Relaxed point defects in BeCdSi2P4 (I-4)

Each is one defect in a periodic cell, named by the atoms that it adds and removes. Nearby atoms may have rearranged, and its site needn't be the most stable one. Unless it was free, the lattice is the bulk crystal's, which may come from another functional.

Nb in place of one Si atom (Be6Cd6NbP24Si11, charge +1), loosely relaxed in r2SCAN:
48
Lattice="2.6878 -8.0634 -5.2333 2.6878 8.0634 -5.2333 8.0634 -2.6878 5.2333" pbc="T T T"
Cd 5.37 -2.65 -7.855
Cd 5.341 2.645 -7.812
P 6.822 -4.075 -6.408
P 3.734 -1.312 -6.432
P 9.292 -1.271 -6.434
P 6.999 1.28 -6.441
P 3.904 4.14 -6.42
Be 8.116 -2.722 -5.256
Si 5.382 -5.393 -5.245
Nb 5.362 -0.009 -5.219
Si 10.748 -0.024 -5.228
P 6.67 -6.855 -4.079
P 9.474 -3.927 -4.062
P 4.117 -3.971 -4.008
P 6.655 -1.64 -4.001
P 11.999 -1.504 -4.034
P 9.51 1.461 -4.03
P 4.066 1.641 -4.027
P 6.624 3.934 -4.035
P 4.133 6.87 -4.036
Si 5.454 -8.073 -2.659
Si 10.687 -2.688 -2.655
Cd 8.022 0.014 -2.651
Cd 8.075 -5.405 -2.613
Si 5.366 -2.777 -2.559
Cd 2.718 -0.025 -2.646
Si 10.754 2.689 -2.609
Si 5.367 2.772 -2.584
P 9.526 -6.856 -1.19
P 6.622 -3.978 -1.168
P 4.189 -1.437 -1.205
P 9.511 -1.418 -1.221
P 1.239 1.419 -1.229
P 6.576 1.459 -1.222
P 9.548 3.947 -1.201
Be 10.697 -5.481 0.042
Si 2.692 -2.664 -0.003
Si 8.077 -2.691 -0.006
Be 0.017 0.003 -0.009
Be 5.408 -0.003 -0.019
Be 10.662 0.084 -0.022
Si 8.054 2.706 -0.03
Be 5.42 -5.324 0.05
P 9.316 -4.176 1.193
P 6.838 -1.215 1.176
P 9.277 1.264 1.211
Cd 5.411 -2.678 2.601
Si 8.068 -0.008 2.618

Nb in place of one Si atom (Be6Cd6NbP24Si11, charge -1, atomic moments summing to 1.5 μB), loosely relaxed in r2SCAN:
48
Lattice="2.6878 -8.0634 -5.2333 2.6878 8.0634 -5.2333 8.0634 -2.6878 5.2333" pbc="T T T"
Be 5.381 0.001 -10.451
Cd 5.357 -2.642 -7.86
Cd 5.367 2.639 -7.821
P 3.729 -1.357 -6.486
P 7.023 1.339 -6.485
P 6.818 -4.064 -6.407
P 9.27 -1.269 -6.442
P 3.909 4.138 -6.425
Si 5.38 -5.37 -5.241
Be 8.07 -2.71 -5.232
Nb 5.366 0.002 -5.238
Si 10.733 -0.042 -5.228
P 6.686 -6.857 -4.114
P 9.454 -3.916 -4.085
P 4.113 -3.941 -4.022
P 6.693 -1.622 -3.956
P 11.977 -1.509 -4.018
P 9.521 1.447 -4.012
P 4.015 1.637 -3.977
P 6.623 3.91 -4.029
P 4.154 6.87 -4.031
Si 5.452 -8.018 -2.654
Cd 8.066 -5.396 -2.625
Si 5.416 -2.778 -2.574
Si 10.679 -2.732 -2.64
Cd 2.722 -0.007 -2.624
Cd 8.04 -0.019 -2.628
Si 5.317 2.76 -2.596
P 9.506 -6.86 -1.195
P 4.198 -1.467 -1.215
P 9.544 -1.42 -1.199
P 1.217 1.426 -1.197
P 6.578 1.466 -1.247
P 9.544 3.943 -1.197
P 6.633 -3.985 -1.14
Be 5.416 0 -0.052
Be 5.439 -5.358 0.037
Be 10.694 -5.449 0
Si 2.704 -2.675 0.002
Si 8.097 -2.683 -0.005
Be 10.697 0.08 0.008
Si 8.036 2.7 -0.029
P 9.322 -4.172 1.201
P 6.833 -1.216 1.179
P 9.275 1.255 1.193
Si 8.075 -5.374 2.627
Cd 5.39 -2.681 2.605
Si 8.068 -0.007 2.619

Nb in place of one Si atom (Be6Cd6NbP24Si11, charge -3, atomic moments summing to 1.3 μB), loosely relaxed in r2SCAN:
48
Lattice="2.6878 -8.0634 -5.2333 2.6878 8.0634 -5.2333 8.0634 -2.6878 5.2333" pbc="T T T"
Be 5.368 0.017 -10.449
Cd 5.357 -2.622 -7.828
Cd 5.371 2.631 -7.79
P 6.814 -4.081 -6.392
P 3.718 -1.356 -6.445
P 9.258 -1.261 -6.431
P 7.011 1.339 -6.447
P 3.908 4.152 -6.412
Si 5.375 -5.381 -5.232
Be 8.058 -2.706 -5.234
Nb 5.367 -0.013 -5.243
Si 10.739 -0.041 -5.214
P 6.698 -6.876 -4.146
P 9.446 -3.909 -4.089
P 6.637 3.908 -4.058
P 4.095 -3.954 -4.031
P 6.685 -1.624 -3.981
P 11.981 -1.513 -4.025
P 9.501 1.452 -4.016
P 4.05 1.633 -3.987
P 4.136 6.891 -4.026
Si 5.441 -7.987 -2.645
Cd 8.057 -5.4 -2.631
Si 5.41 -2.784 -2.588
Si 10.69 -2.747 -2.634
Cd 2.752 0.001 -2.622
Cd 8.033 -0.042 -2.631
Si 5.322 2.772 -2.611
P 6.588 1.474 -1.256
P 9.498 -6.871 -1.199
P 4.212 -1.484 -1.215
P 9.559 -1.429 -1.184
P 1.203 1.427 -1.206
P 9.544 3.948 -1.209
P 6.624 -3.986 -1.134
Be 5.432 0.003 -0.068
Be 10.691 -5.457 0
Be 5.422 -5.351 0.036
Si 2.718 -2.653 0.015
Si 8.101 -2.704 -0.003
Be 10.72 0.079 0.017
Si 8.039 2.704 -0.032
P 9.339 -4.179 1.194
P 6.83 -1.215 1.159
P 9.287 1.258 1.184
Si 8.078 -5.377 2.619
Cd 5.376 -2.668 2.602
Si 8.058 -0.002 2.609

Nb in place of one Si atom (Be6Cd6NbP24Si11, charge -2, atomic moments summing to 0.9 μB), loosely relaxed in r2SCAN:
48
Lattice="2.6878 -8.0634 -5.2333 2.6878 8.0634 -5.2333 8.0634 -2.6878 5.2333" pbc="T T T"
Cd 5.36 -2.616 -7.843
Cd 5.385 2.639 -7.811
P 3.718 -1.35 -6.471
P 7.01 1.33 -6.462
P 6.823 -4.063 -6.409
P 9.265 -1.265 -6.443
P 3.913 4.144 -6.422
Si 5.395 -5.364 -5.252
Nb 5.363 -0.013 -5.252
Be 2.698 -8.056 -5.22
Be 8.063 -2.698 -5.243
Si 10.736 -0.05 -5.23
P 6.697 -6.86 -4.144
P 9.447 -3.907 -4.104
P 4.121 -3.946 -4.027
P 6.682 -1.613 -3.994
P 11.984 -1.507 -4.02
P 9.523 1.444 -4.015
P 4.056 1.633 -4.002
P 6.634 3.915 -4.046
P 4.158 6.878 -4.028
Si 5.454 -7.993 -2.649
Cd 8.069 -5.397 -2.641
Si 5.433 -2.779 -2.577
Si 10.677 -2.742 -2.647
Cd 2.761 0.008 -2.63
Cd 8.033 -0.037 -2.643
Si 5.319 2.768 -2.611
P 6.593 1.476 -1.263
P 9.506 -6.862 -1.197
P 4.214 -1.479 -1.214
P 9.553 -1.418 -1.201
P 1.224 1.427 -1.203
P 9.55 3.948 -1.206
P 6.644 -3.993 -1.136
Be 5.431 0.009 -0.075
Be 5.439 -5.361 0.025
Be 10.696 -5.45 -0.002
Si 2.715 -2.664 0
Si 8.113 -2.69 -0.014
Be 10.712 0.077 0.012
Si 8.045 2.701 -0.032
P 9.338 -4.168 1.204
P 6.844 -1.216 1.168
P 9.29 1.258 1.19
Si 8.081 -5.375 2.624
Cd 5.388 -2.67 2.6
Si 8.075 -0.005 2.616

Nb in place of one Si atom (Be6Cd6NbP24Si11, atomic moments summing to 0.8 μB), loosely relaxed in r2SCAN:
48
Lattice="2.6878 -8.0634 -5.2333 2.6878 8.0634 -5.2333 8.0634 -2.6878 5.2333" pbc="T T T"
Cd 5.37 -2.638 -7.851
Cd 5.342 2.634 -7.82
P 3.742 -1.313 -6.469
P 7.004 1.305 -6.485
P 6.824 -4.061 -6.399
P 9.282 -1.27 -6.44
P 3.897 4.129 -6.423
Be 2.703 -8.062 -5.226
Si 5.385 -5.382 -5.244
Be 8.091 -2.698 -5.236
Nb 5.369 0.007 -5.221
Si 10.739 -0.03 -5.232
P 6.686 -6.859 -4.105
P 9.458 -3.917 -4.072
P 4.106 -3.969 -4.017
P 6.643 -1.634 -3.97
P 11.98 -1.507 -4.031
P 9.511 1.453 -4.025
P 4.058 1.639 -3.983
P 6.627 3.929 -4.034
P 4.152 6.866 -4.035
Si 5.462 -8.044 -2.661
Cd 8.07 -5.403 -2.622
Si 5.377 -2.798 -2.561
Si 10.672 -2.703 -2.646
Cd 2.729 -0.023 -2.639
Cd 8.019 -0.004 -2.649
Si 10.756 2.688 -2.609
Si 5.351 2.784 -2.583
P 9.52 -6.859 -1.197
P 4.194 -1.46 -1.209
P 9.513 -1.416 -1.207
P 1.236 1.417 -1.214
P 6.584 1.471 -1.234
P 9.55 3.947 -1.196
P 6.627 -3.988 -1.15
Be 10.709 -5.466 0.012
Be 5.419 -5.343 0.04
Si 2.694 -2.676 -0.009
Si 8.084 -2.691 0.001
Be 5.417 -0.002 -0.044
Be 10.676 0.069 0.005
Si 8.047 2.709 -0.025
P 9.325 -4.18 1.195
P 6.837 -1.212 1.176
P 9.28 1.265 1.209
Cd 5.405 -2.677 2.603
Si 8.075 -0.011 2.62

Nb in place of one Si atom (Be6Cd6NbP24Si11, charge +1), relaxed in HSE06:
48
Lattice="2.6878 -8.0634 -5.2333 2.6878 8.0634 -5.2333 8.0634 -2.6878 5.2333" pbc="T T T"
Cd 5.37 -2.647 -7.849
Cd 5.344 2.642 -7.811
P 6.826 -4.078 -6.408
P 3.743 -1.294 -6.407
P 9.285 -1.265 -6.436
P 6.996 1.273 -6.421
P 3.9 4.136 -6.419
Be 8.119 -2.723 -5.261
Si 5.385 -5.393 -5.24
Nb 5.366 -0.001 -5.216
Si 10.748 -0.025 -5.23
P 6.672 -6.862 -4.081
P 9.475 -3.919 -4.062
P 4.116 -3.964 -4.011
P 6.643 -1.639 -4.029
P 12.002 -1.505 -4.039
P 9.509 1.463 -4.036
P 4.074 1.636 -4.046
P 6.619 3.925 -4.037
P 4.13 6.874 -4.039
Si 5.444 -8.067 -2.657
Si 10.697 -2.687 -2.652
Cd 8.023 0.009 -2.655
Cd 8.072 -5.401 -2.613
Si 5.368 -2.77 -2.564
Cd 2.719 -0.026 -2.65
Si 10.752 2.688 -2.611
Si 5.366 2.76 -2.585
P 9.529 -6.854 -1.192
P 6.617 -3.972 -1.163
P 4.188 -1.441 -1.202
P 9.515 -1.423 -1.218
P 1.241 1.42 -1.223
P 6.577 1.455 -1.219
P 9.552 3.944 -1.196
Be 10.698 -5.48 0.039
Si 2.689 -2.666 -0.001
Si 8.077 -2.688 0
Be 0.018 0.004 -0.012
Be 5.406 -0.004 -0.022
Be 10.661 0.083 -0.024
Si 8.053 2.706 -0.026
Be 5.421 -5.321 0.052
P 9.318 -4.181 1.188
P 6.831 -1.211 1.176
P 9.28 1.261 1.211
Cd 5.404 -2.682 2.603
Si 8.07 -0.012 2.617

Nb in place of one Si atom (Be6Cd6NbP24Si11, atomic moments summing to 0.8 μB), relaxed in HSE06:
48
Lattice="2.6878 -8.0634 -5.2333 2.6878 8.0634 -5.2333 8.0634 -2.6878 5.2333" pbc="T T T"
Cd 5.37 -2.64 -7.849
Cd 5.348 2.635 -7.821
P 6.999 1.295 -6.468
P 6.829 -4.064 -6.398
P 3.753 -1.306 -6.447
P 9.274 -1.264 -6.436
P 3.9 4.13 -6.42
Si 5.385 -5.382 -5.242
Be 8.089 -2.699 -5.237
Nb 5.365 0.017 -5.227
Si 10.742 -0.032 -5.232
P 6.683 -6.863 -4.103
P 9.462 -3.908 -4.072
P 4.11 -3.957 -4.02
P 6.629 -1.624 -4.001
P 11.985 -1.51 -4.035
P 9.509 1.452 -4.031
P 4.066 1.635 -4.002
P 6.623 3.917 -4.038
P 4.146 6.871 -4.04
Si 5.45 -8.043 -2.658
Cd 8.068 -5.398 -2.623
Si 5.381 -2.783 -2.568
Si 10.687 -2.707 -2.639
Cd 2.728 -0.021 -2.642
Cd 8.021 -0.011 -2.648
Si 10.754 2.682 -2.609
Si 5.349 2.771 -2.583
P 9.524 -6.855 -1.194
P 4.194 -1.458 -1.205
P 9.523 -1.424 -1.2
P 1.234 1.42 -1.212
P 6.583 1.466 -1.228
P 9.551 3.944 -1.195
P 6.619 -3.982 -1.148
Be 10.71 -5.462 0.013
Be 5.42 -5.345 0.038
Si 2.695 -2.674 -0.004
Si 8.083 -2.691 0.005
Be 0.015 0.002 0.001
Be 5.414 0 -0.039
Be 10.682 0.068 0.003
Si 8.047 2.707 -0.022
P 9.324 -4.184 1.195
P 6.83 -1.211 1.178
P 9.285 1.258 1.205
Cd 5.396 -2.682 2.605
Si 8.074 -0.01 2.617

Nb in place of one Si atom (Be6Cd6NbP24Si11, charge -1, atomic moments summing to 1.5 μB), relaxed in HSE06:
48
Lattice="2.6878 -8.0634 -5.2333 2.6878 8.0634 -5.2333 8.0634 -2.6878 5.2333" pbc="T T T"
Be 5.381 0.001 -10.454
Cd 5.355 -2.641 -7.858
Cd 5.372 2.641 -7.822
P 3.737 -1.344 -6.467
P 7.013 1.33 -6.465
P 6.823 -4.067 -6.41
P 9.261 -1.263 -6.438
P 3.909 4.138 -6.42
Si 5.377 -5.369 -5.242
Be 8.063 -2.712 -5.233
Nb 5.367 0.001 -5.234
Si 10.736 -0.045 -5.228
P 6.681 -6.86 -4.115
P 9.453 -3.907 -4.089
P 4.114 -3.931 -4.027
P 6.686 -1.62 -3.976
P 11.981 -1.514 -4.019
P 9.517 1.446 -4.019
P 4.027 1.632 -3.997
P 6.621 3.901 -4.037
P 4.153 6.875 -4.034
Si 5.442 -8.011 -2.648
Cd 8.064 -5.393 -2.625
Si 5.416 -2.769 -2.58
Si 10.687 -2.737 -2.635
Cd 2.725 -0.004 -2.63
Cd 8.042 -0.026 -2.627
Si 10.76 2.683 -2.608
Si 5.317 2.752 -2.601
P 9.511 -6.858 -1.19
P 4.202 -1.46 -1.212
P 9.553 -1.428 -1.189
P 1.216 1.424 -1.196
P 6.577 1.464 -1.245
P 9.547 3.94 -1.194
P 6.627 -3.977 -1.137
Be 5.44 -5.362 0.03
Be 10.697 -5.44 -0.005
Si 2.707 -2.673 0.001
Si 8.096 -2.683 0.002
Be 5.415 0.005 -0.049
Be 10.704 0.075 0.011
Si 8.034 2.701 -0.025
P 9.323 -4.177 1.202
P 6.827 -1.214 1.179
P 9.277 1.248 1.186
Cd 5.383 -2.685 2.607
Si 8.068 -0.007 2.618

Nb in place of one Si atom (Be6Cd6NbP24Si11, charge -2, atomic moments summing to 0.9 μB), relaxed in HSE06:
48
Lattice="2.6878 -8.0634 -5.2333 2.6878 8.0634 -5.2333 8.0634 -2.6878 5.2333" pbc="T T T"
Cd 5.358 -2.613 -7.837
Cd 5.392 2.638 -7.81
P 3.724 -1.339 -6.452
P 6.829 -4.062 -6.409
P 9.255 -1.26 -6.438
P 7.005 1.323 -6.44
P 3.914 4.145 -6.418
Si 5.391 -5.361 -5.252
Nb 5.362 -0.013 -5.254
Be 2.7 -8.056 -5.221
Be 8.055 -2.698 -5.237
Si 10.738 -0.054 -5.23
P 6.692 -6.864 -4.145
P 9.445 -3.902 -4.109
P 6.629 3.905 -4.052
P 4.123 -3.935 -4.031
P 6.669 -1.611 -4.013
P 11.988 -1.513 -4.018
P 9.522 1.442 -4.02
P 4.064 1.628 -4.024
P 4.16 6.884 -4.029
Si 5.445 -7.984 -2.641
Cd 8.066 -5.395 -2.643
Si 5.437 -2.773 -2.583
Si 10.684 -2.75 -2.644
Cd 2.764 0.011 -2.638
Cd 8.033 -0.047 -2.647
Si 5.312 2.76 -2.617
P 6.591 1.472 -1.265
P 9.51 -6.86 -1.194
P 4.219 -1.473 -1.214
P 9.565 -1.425 -1.194
P 1.225 1.424 -1.203
P 9.552 3.945 -1.202
P 6.64 -3.988 -1.131
Be 5.431 0.013 -0.071
Be 5.442 -5.364 0.022
Be 10.698 -5.442 -0.008
Si 2.717 -2.661 -0.001
Si 8.114 -2.688 -0.008
Be 10.719 0.075 0.017
Si 8.041 2.7 -0.031
P 9.337 -4.172 1.204
P 6.841 -1.212 1.171
P 9.293 1.257 1.184
Si 8.079 -5.38 2.622
Cd 5.379 -2.674 2.602
Si 8.079 -0.002 2.615

Nb in place of one Si atom (Be6Cd6NbP24Si11, charge -3, atomic moments summing to 1.2 μB), loosely relaxed in HSE06:
48
Lattice="2.6878 -8.0634 -5.2333 2.6878 8.0634 -5.2333 8.0634 -2.6878 5.2333" pbc="T T T"
Be 5.368 0.018 -10.453
Cd 5.356 -2.613 -7.821
Cd 5.379 2.626 -7.789
P 6.818 -4.079 -6.392
P 3.716 -1.347 -6.434
P 9.252 -1.256 -6.431
P 7.016 1.334 -6.435
P 3.909 4.152 -6.415
Si 5.376 -5.38 -5.229
Be 8.056 -2.703 -5.236
Nb 5.367 -0.009 -5.239
Si 10.738 -0.045 -5.212
P 6.702 -6.88 -4.149
P 9.44 -3.904 -4.095
P 6.633 3.899 -4.056
P 4.094 -3.946 -4.032
P 6.677 -1.63 -3.992
P 11.983 -1.518 -4.025
P 9.501 1.451 -4.016
P 4.05 1.64 -4.002
P 4.138 6.896 -4.03
Si 5.438 -7.979 -2.646
Cd 8.057 -5.399 -2.633
Si 5.414 -2.784 -2.587
Si 10.691 -2.754 -2.636
Cd 8.028 -0.051 -2.638
Cd 2.759 0.005 -2.631
Si 5.315 2.763 -2.61
P 6.59 1.474 -1.254
P 9.499 -6.873 -1.197
P 4.212 -1.484 -1.212
P 9.565 -1.431 -1.185
P 1.206 1.428 -1.204
P 9.543 3.945 -1.205
P 6.623 -3.986 -1.128
Be 5.434 0.003 -0.072
Be 10.691 -5.455 -0.003
Be 5.424 -5.352 0.039
Si 2.717 -2.657 0.017
Si 8.103 -2.701 -0.001
Be 10.719 0.081 0.012
Si 8.037 2.703 -0.021
P 9.341 -4.181 1.194
P 6.827 -1.212 1.159
P 9.292 1.257 1.187
Si 8.077 -5.376 2.618
Cd 5.371 -2.67 2.602
Si 8.06 -0.003 2.608

In in place of one Cd atom (Be6Cd5InP24Si12, charge +1), relaxed in r2SCAN:
48
Lattice="2.6878 -8.0634 -5.2333 2.6878 8.0634 -5.2333 8.0634 -2.6878 5.2333" pbc="T T T"
Cd 5.373 -2.7 -7.861
P 6.849 -4.12 -6.432
P 3.905 -1.264 -6.435
P 9.276 -1.253 -6.432
P 6.851 1.237 -6.438
P 3.902 4.13 -6.441
Si 5.387 -5.396 -5.258
Be 8.066 -2.69 -5.233
Si 5.346 -0.011 -5.22
P 9.516 -3.898 -4.055
P 6.614 -1.483 -4.05
P 6.636 -6.845 -4.045
P 4.135 -3.901 -4.042
P 11.99 -1.481 -4.043
P 4.117 1.475 -4.039
P 9.491 1.467 -4.048
P 6.622 3.896 -4.036
P 4.125 6.837 -4.044
Si 5.395 -8.073 -2.642
In 2.688 -5.381 -2.63
Cd 8.072 -5.364 -2.631
Si 5.38 -2.674 -2.594
Si 10.74 -2.703 -2.597
Cd 2.683 -0.006 -2.626
Cd 8.054 -0.012 -2.627
Si 5.372 2.683 -2.612
P 9.546 -6.804 -1.209
P 6.595 -3.939 -1.202
P 4.166 -1.421 -1.196
P 9.535 -1.433 -1.202
P 1.214 1.431 -1.204
P 6.595 1.435 -1.206
P 9.547 3.932 -1.198
Si 8.055 -8.038 -0.03
Be 5.381 -5.358 0.002
Be 10.738 -5.367 -0.004
Si 2.714 -2.677 0.004
Si 8.059 -2.68 -0.005
Be 0.018 -0.009 -0.009
Be 5.393 0.007 0.001
Be 10.742 -0.011 0.005
Si 8.067 2.681 -0.011
P 9.311 -4.157 1.184
P 6.814 -1.215 1.194
P 9.312 1.211 1.188
Si 8.055 -5.364 2.591
Cd 5.382 -2.693 2.606
Si 8.068 -0.004 2.612

In in place of one Cd atom (Be6Cd5InP24Si12, charge +1), relaxed in HSE06:
48
Lattice="2.6878 -8.0634 -5.2333 2.6878 8.0634 -5.2333 8.0634 -2.6878 5.2333" pbc="T T T"
Cd 5.374 -2.702 -7.861
P 6.851 -4.124 -6.426
P 3.899 -1.268 -6.431
P 9.274 -1.246 -6.427
P 6.852 1.246 -6.44
P 3.905 4.125 -6.443
Si 5.386 -5.393 -5.243
Be 8.063 -2.686 -5.236
Si 5.35 -0.009 -5.23
P 9.513 -3.886 -4.057
P 6.609 -1.487 -4.056
P 6.639 -6.853 -4.045
P 4.123 -3.897 -4.039
P 11.998 -1.486 -4.048
P 4.122 1.477 -4.044
P 9.481 1.474 -4.049
P 6.623 3.895 -4.041
P 4.124 6.839 -4.048
Si 5.389 -8.073 -2.641
In 2.686 -5.384 -2.633
Cd 8.073 -5.363 -2.633
Si 5.382 -2.68 -2.595
Si 10.745 -2.698 -2.598
Cd 2.682 -0.005 -2.626
Cd 8.05 -0.013 -2.628
Si 5.374 2.685 -2.613
P 9.543 -6.812 -1.207
P 6.6 -3.936 -1.198
P 4.168 -1.424 -1.196
P 9.535 -1.436 -1.199
P 1.214 1.439 -1.198
P 6.592 1.437 -1.2
P 9.553 3.931 -1.195
Si 8.055 -8.038 -0.015
Be 5.382 -5.352 -0.002
Be 10.731 -5.372 -0.008
Si 2.711 -2.68 0.003
Si 8.061 -2.679 0.004
Be 0.024 -0.009 -0.013
Be 5.391 0.006 -0.002
Be 10.747 -0.015 0
Si 8.067 2.686 -0.007
P 9.312 -4.164 1.183
P 6.809 -1.209 1.193
P 9.318 1.206 1.178
Si 8.056 -5.369 2.591
Cd 5.38 -2.693 2.609
Si 8.071 -0.001 2.608

In in place of one Cd atom (Be6Cd5InP24Si12, atomic moments summing to 0.2 μB), relaxed in HSE06:
48
Lattice="2.6878 -8.0634 -5.2333 2.6878 8.0634 -5.2333 8.0634 -2.6878 5.2333" pbc="T T T"
Cd 5.368 -2.696 -7.863
In 5.37 2.684 -7.842
P 6.85 -4.117 -6.431
P 3.904 -1.258 -6.426
P 9.267 -1.243 -6.431
P 6.86 1.235 -6.444
P 3.881 4.144 -6.448
Si 5.377 -5.397 -5.253
Be 8.068 -2.684 -5.235
Si 5.354 0.002 -5.218
P 6.64 -6.855 -4.056
P 9.511 -3.881 -4.056
P 6.614 -1.494 -4.063
P 12.009 -1.488 -4.055
P 9.463 1.486 -4.066
P 6.633 3.884 -4.058
P 4.104 6.856 -4.061
P 4.122 -3.903 -4.044
P 4.112 1.492 -4.046
Si 5.384 -8.073 -2.649
Cd 8.071 -5.364 -2.628
Si 5.37 -2.674 -2.599
Si 10.752 -2.692 -2.599
Cd 2.681 -0.003 -2.626
Cd 8.045 -0.009 -2.631
Si 5.382 2.691 -2.616
Cd 8.058 5.371 -2.621
P 9.546 -6.81 -1.205
P 6.584 -3.934 -1.203
P 4.163 -1.427 -1.193
P 9.536 -1.428 -1.203
P 1.204 1.437 -1.205
P 6.593 1.44 -1.2
P 9.549 3.942 -1.201
Si 8.055 -8.04 -0.008
Be 5.372 -5.351 -0.002
Be 10.742 -5.372 -0.002
Si 2.706 -2.683 0.015
Si 8.053 -2.68 -0.006
Be 0.013 0.005 -0.004
Be 5.397 0.004 -0.002
Be 10.741 -0.002 0
Si 8.071 2.695 -0.01
P 9.311 -4.166 1.173
P 6.806 -1.21 1.187
P 9.314 1.205 1.176
Si 8.034 -5.359 2.581
Si 8.062 0 2.609

Ge in place of one Be atom (Be5Cd6GeP24Si12, charge +2), loosely relaxed in r2SCAN:
48
Lattice="2.6878 -8.0634 -5.2333 2.6878 8.0634 -5.2333 8.0634 -2.6878 5.2333" pbc="T T T"
Cd 5.32 -2.744 -7.807
P 6.866 -4.118 -6.425
P 3.907 -1.26 -6.42
P 9.266 -1.254 -6.423
P 6.853 1.267 -6.409
P 3.881 4.125 -6.423
Si 5.413 -5.344 -5.197
Be 2.698 -2.691 -5.234
Be 8.052 -2.676 -5.213
Si 5.377 0.001 -5.233
Be 2.688 2.672 -5.231
P 6.625 -6.859 -4.044
P 4.128 -3.896 -4.042
P 9.504 -3.897 -4.046
P 6.615 -1.472 -4.037
P 11.953 -1.39 -3.954
P 4.132 1.479 -4.048
P 9.494 1.467 -4.041
P 6.613 3.89 -4.047
P 4.169 6.766 -3.944
Cd 2.738 -0.063 -2.682
Si 5.395 -8.015 -2.575
Cd 8.065 -5.376 -2.624
Cd 2.737 -5.332 -2.577
Si 5.389 -2.693 -2.612
Si 10.732 -2.726 -2.578
Cd 8.063 -0.017 -2.626
Si 5.371 2.684 -2.612
P 1.306 1.475 -1.299
P 9.45 3.896 -1.298
P 9.551 -6.813 -1.203
P 6.594 -3.951 -1.203
P 4.173 -1.44 -1.199
P 9.541 -1.434 -1.199
P 6.584 1.421 -1.213
Si 8.036 -8.023 -0.049
Be 5.386 -5.361 0.007
Si 2.714 -2.719 -0.047
Si 8.063 -2.694 -0.029
Ge 0.005 -0.001 -0.005
Be 5.377 -0.004 -0.005
Si 8.016 2.656 0.022
P 9.313 -4.166 1.167
P 6.812 -1.226 1.166
P 9.307 1.205 1.178
Si 8.103 -5.396 2.575
Cd 5.319 -2.633 2.551
Si 8.023 0.011 2.577

Ge in place of one Be atom (Be5Cd6GeP24Si12), relaxed in r2SCAN:
48
Lattice="2.6878 -8.0634 -5.2333 2.6878 8.0634 -5.2333 8.0634 -2.6878 5.2333" pbc="T T T"
Ge 5.457 0.055 -10.233
Si 8.096 -0.05 -7.862
Cd 5.327 -2.726 -7.842
P 6.889 -4.097 -6.453
P 3.89 -1.222 -6.472
P 6.86 1.224 -6.491
P 9.29 -1.235 -6.418
P 3.908 4.098 -6.414
Si 5.413 -5.334 -5.265
Si 5.381 0.011 -5.27
Be 8.073 -2.66 -5.238
Si 10.643 0.104 -5.223
Be 2.683 2.684 -5.213
Si 5.501 5.226 -5.246
P 6.601 -6.866 -4.071
P 4.137 -3.894 -4.07
P 9.485 -3.884 -4.052
P 6.626 -1.462 -4.066
P 6.737 3.796 -4.055
P 4.135 1.461 -4.045
P 9.421 1.546 -4.035
P 4.341 6.563 -3.97
P 11.757 -1.26 -3.937
Cd 8.06 -5.394 -2.651
Cd 2.707 -5.36 -2.631
Si 5.401 -2.69 -2.643
Si 10.666 -2.647 -2.587
Cd 2.72 -0.071 -2.644
Cd 8.057 -0.002 -2.622
Si 5.402 2.675 -2.633
Si 10.763 2.67 -2.615
Cd 8.038 5.381 -2.611
P 1.31 1.526 -1.335
P 9.521 -6.802 -1.185
P 6.6 -3.947 -1.226
P 4.189 -1.48 -1.209
P 6.571 1.423 -1.195
P 9.523 3.918 -1.227
P 9.489 -1.428 -1.148
Be 5.399 -5.393 -0.049
Be 10.75 -5.359 -0.021
Si 8.027 -2.69 0.015
Be 5.363 -0.013 -0.003
Si 8.033 2.698 -0.01
P 9.297 -4.175 1.187
P 6.774 -1.215 1.202
P 9.27 1.226 1.175
Si 8.02 0.029 2.595

Ge in place of one Be atom (Be5Cd6GeP24Si12, charge +1, atomic moments summing to 0.5 μB), relaxed in r2SCAN:
48
Lattice="2.6878 -8.0634 -5.2333 2.6878 8.0634 -5.2333 8.0634 -2.6878 5.2333" pbc="T T T"
Ge 5.4 0.012 -10.372
Cd 5.326 -2.732 -7.826
P 6.877 -4.109 -6.44
P 3.902 -1.24 -6.44
P 9.283 -1.246 -6.418
P 6.859 1.248 -6.448
P 3.894 4.119 -6.421
Si 5.412 -5.343 -5.233
Be 2.694 -2.681 -5.241
Be 8.064 -2.67 -5.228
Si 5.383 0.009 -5.246
Be 2.686 2.68 -5.229
P 6.617 -6.859 -4.053
P 4.137 -3.896 -4.055
P 6.623 -1.469 -4.051
P 9.496 -3.891 -4.05
P 4.129 1.472 -4.049
P 9.452 1.504 -4.044
P 6.672 3.841 -4.048
P 4.264 6.67 -3.953
P 11.858 -1.321 -3.939
Cd 2.732 -0.068 -2.664
Si 5.407 -8.06 -2.596
Cd 8.066 -5.384 -2.632
Cd 2.726 -5.341 -2.599
Si 5.392 -2.687 -2.626
Si 10.704 -2.691 -2.582
Cd 8.058 -0.008 -2.624
Si 5.386 2.674 -2.62
P 1.304 1.499 -1.318
P 9.472 3.897 -1.285
P 9.538 -6.808 -1.188
P 6.593 -3.949 -1.216
P 4.179 -1.459 -1.198
P 9.515 -1.433 -1.177
P 6.574 1.417 -1.199
Si 8 -7.995 -0.013
Be 5.39 -5.373 -0.014
Si 2.762 -2.776 -0.023
Si 8.043 -2.694 -0.009
Be 5.369 -0.009 0.001
Si 8.024 2.675 0.002
P 9.304 -4.17 1.178
P 6.799 -1.218 1.186
P 9.292 1.218 1.173
Si 8.083 -5.401 2.588
Cd 5.33 -2.653 2.576
Si 8.024 0.028 2.587
